Relaxed structures: Fm-3m Au(111) on R-3m RbSmSe2(10-14)

16 cells of Au(111) on 3 of RbSmSe2(10-14), with [2-1-1] along [3-2-1-1]; the film is strained by +2.5% and +0.0% in the plane and −1.8% along its normal. The learned potential PET-MAD placed the film on the substrate, for up to three pairs of terminations. DFT then relaxed up to 6 Å on each side of the interface, with the rest of the substrate held and the rest of the film rigid, and the same atoms of each slab alone.

The interface (Au80Rb18Se36Sm18), relaxed in r2SCAN+rVV10:
152
Lattice="4.289 9.3315 0 -8.578 9.3315 0 0 0 43.2" pbc="T T F"
Se 0.001 2.338 7.595
Rb -6.429 8.867 7.621
Rb -2.14 8.867 7.621
Rb 2.149 8.867 7.621
Se -4.288 11.67 7.595
Se 0.001 11.67 7.595
Se -4.29 6.13 8.039
Se -0.001 6.13 8.039
Se -4.29 15.461 8.039
Sm -2.146 4.131 8.063
Sm -6.435 13.463 8.063
Sm -2.146 13.463 8.063
Se -2.145 4.208 10.809
Se -6.434 13.539 10.809
Se -2.145 13.539 10.809
Rb -0.001 1.467 10.882
Sm -4.291 6.205 10.908
Sm -0.002 6.205 10.908
Rb -4.29 10.798 10.882
Rb -0.001 10.798 10.882
Sm -4.291 15.536 10.908
Se -6.436 8.131 11.12
Se -2.147 8.131 11.12
Se 2.142 8.131 11.12
Se -4.289 6.077 13.803
Se 0 6.077 13.803
Se -4.289 15.408 13.803
Rb -2.144 3.417 14.007
Sm -6.433 8.083 14.007
Sm -2.144 8.083 14.007
Sm 2.144 8.083 14.007
Rb -6.433 12.749 14.007
Rb -2.145 12.749 14.007
Se 0 0.758 14.212
Se -4.289 10.089 14.212
Se 0 10.089 14.212
Se -6.433 8.048 16.951
Se -2.144 8.048 16.951
Se 2.144 8.048 16.951
Sm 0 0.723 17.155
Rb -4.289 5.389 17.155
Rb 0 5.389 17.155
Sm -4.289 10.055 17.155
Sm 0 10.055 17.155
Rb -4.289 14.72 17.155
Se -2.144 2.729 17.36
Se -6.433 12.061 17.36
Se -2.144 12.061 17.36
Se 0.007 0.654 20.075
Se -4.295 9.984 20.071
Se 0 9.973 20.07
Sm -2.147 2.644 20.292
Rb -6.427 7.314 20.291
Rb -2.152 7.316 20.34
Rb 2.15 7.314 20.275
Sm -6.43 11.99 20.287
Sm -2.146 11.981 20.284
Se -0.009 4.653 20.54
Se -4.284 13.989 20.522
Se 0.006 13.978 20.525
Se -2.14 2.53 23.21
Se -6.423 11.88 23.217
Se -2.155 11.859 23.177
Rb -4.292 9.236 23.357
Rb 0.011 9.222 23.36
Sm -4.28 13.847 23.448
Sm -0.016 13.825 23.443
Rb -4.28 18.558 23.364
Sm 0.017 4.527 23.464
Se 2.157 6.512 23.555
Se -2.094 15.862 23.612
Se -2.161 6.489 23.762
Au 2.224 6.003 26.138
Au 1.699 11.805 26.123
Au -6.059 12.352 26.131
Au -2.855 5.407 26.179
Au -5.631 6.54 26.163
Au -0.44 7.16 26.337
Au -3.384 11.249 26.259
Au -0.957 12.947 26.281
Au 0.092 1.32 26.384
Au -0.167 4.173 26.393
Au -3.092 8.413 26.388
Au 1.977 8.955 26.364
Au -5.82 9.476 26.388
Au -0.709 10.075 26.415
Au -3.689 14.085 26.374
Au -3.958 17.088 26.409
Au -3.558 3.899 28.561
Au 1.544 4.481 28.594
Au -1.204 5.623 28.649
Au -3.907 6.754 28.554
Au 1.235 7.344 28.627
Au -4.422 12.585 28.643
Au -1.973 14.376 28.643
Au -4.701 15.512 28.636
Au -0.937 2.709 28.674
Au -6.521 7.918 28.667
Au -1.434 8.514 28.695
Au 3.645 9.116 28.694
Au -4.128 9.709 28.67
Au 0.976 10.345 28.659
Au -6.81 10.921 28.662
Au -1.728 11.491 28.678
Au 0.77 2.929 30.961
Au -1.91 4.095 30.961
Au -4.591 5.261 30.961
Au 0.502 5.845 30.961
Au -2.179 7.011 30.961
Au 2.915 7.594 30.961
Au -4.859 8.177 30.961
Au 0.234 8.761 30.961
Au -7.54 9.344 30.961
Au -2.447 9.927 30.961
Au 2.647 10.51 30.961
Au -5.127 11.094 30.961
Au -0.034 11.677 30.961
Au -2.715 12.843 30.961
Au -5.395 14.01 30.961
Au -2.983 15.759 30.961
Au 0.052 1.377 33.286
Au -0.216 4.293 33.286
Au -2.897 5.46 33.286
Au 2.196 6.043 33.286
Au -5.577 6.626 33.286
Au -0.484 7.21 33.286
Au -3.165 8.376 33.286
Au 1.928 8.959 33.286
Au -5.845 9.543 33.286
Au -0.752 10.126 33.286
Au -3.433 11.292 33.286
Au 1.66 11.875 33.286
Au -6.113 12.459 33.286
Au -1.02 13.042 33.286
Au -3.701 14.208 33.286
Au -3.969 17.124 33.286
Au -0.932 2.745 35.663
Au 1.48 4.495 35.663
Au -1.201 5.661 35.663
Au -3.881 6.828 35.663
Au 1.212 7.411 35.663
Au -6.562 7.994 35.663
Au -1.469 8.578 35.663
Au 3.624 9.161 35.663
Au -4.149 9.744 35.663
Au 0.944 10.327 35.663
Au -6.83 10.91 35.663
Au -1.737 11.493 35.663
Au -4.417 12.66 35.663
Au 0.676 13.243 35.663
Au -2.005 14.41 35.663
Au -4.685 15.576 35.663

The strained slab of Fm-3m Au(111) alone (Au80), relaxed in r2SCAN+rVV10:
80
Lattice="4.289 9.3315 0 -8.578 9.3315 0 0 0 23.04" pbc="T T F"
Au 0.089 1.307 6.868
Au -0.178 4.223 6.868
Au -2.859 5.39 6.868
Au 2.235 5.973 6.868
Au -5.54 6.554 6.868
Au -0.446 7.138 6.868
Au -3.127 8.305 6.869
Au 1.966 8.89 6.869
Au -5.809 9.47 6.868
Au -0.714 10.055 6.868
Au -3.395 11.22 6.868
Au 1.698 11.806 6.868
Au -6.075 12.387 6.868
Au -0.982 12.971 6.867
Au -3.664 14.135 6.867
Au -3.932 17.052 6.868
Au -0.912 2.684 9.213
Au 1.5 4.434 9.213
Au -1.18 5.6 9.213
Au -3.861 6.766 9.213
Au 1.233 7.35 9.213
Au -6.541 7.932 9.213
Au -1.447 8.516 9.213
Au 3.646 9.099 9.213
Au -4.128 9.682 9.213
Au 0.965 10.266 9.213
Au -6.809 10.849 9.213
Au -1.716 11.433 9.213
Au -4.397 12.598 9.213
Au 0.696 13.182 9.213
Au -1.985 14.348 9.213
Au -4.665 15.514 9.213
Au 0.78 2.9 11.523
Au -1.9 4.066 11.523
Au -4.581 5.233 11.523
Au 0.512 5.816 11.523
Au -2.168 6.982 11.523
Au 2.925 7.566 11.523
Au -4.849 8.149 11.523
Au 0.244 8.732 11.523
Au -7.53 9.315 11.523
Au -2.437 9.899 11.523
Au 2.657 10.482 11.523
Au -5.117 11.065 11.523
Au -0.024 11.648 11.523
Au -2.705 12.815 11.523
Au -5.385 13.981 11.523
Au -2.973 15.731 11.523
Au 0.062 1.349 13.848
Au -0.206 4.265 13.848
Au -2.886 5.431 13.848
Au 2.207 6.015 13.848
Au -5.567 6.598 13.848
Au -0.474 7.181 13.848
Au -3.155 8.347 13.848
Au 1.939 8.931 13.848
Au -5.835 9.514 13.848
Au -0.742 10.097 13.848
Au -3.423 11.264 13.848
Au 1.67 11.847 13.848
Au -6.103 12.43 13.848
Au -1.01 13.013 13.848
Au -3.691 14.18 13.848
Au -3.959 17.096 13.848
Au -0.922 2.717 16.225
Au 1.49 4.466 16.225
Au -1.19 5.633 16.225
Au -3.871 6.799 16.225
Au 1.222 7.382 16.225
Au -6.552 7.966 16.225
Au -1.458 8.549 16.225
Au 3.635 9.132 16.225
Au -4.139 9.715 16.225
Au 0.954 10.299 16.225
Au -6.82 10.882 16.225
Au -1.726 11.465 16.225
Au -4.407 12.631 16.225
Au 0.686 13.215 16.225
Au -1.994 14.381 16.225
Au -4.675 15.547 16.225
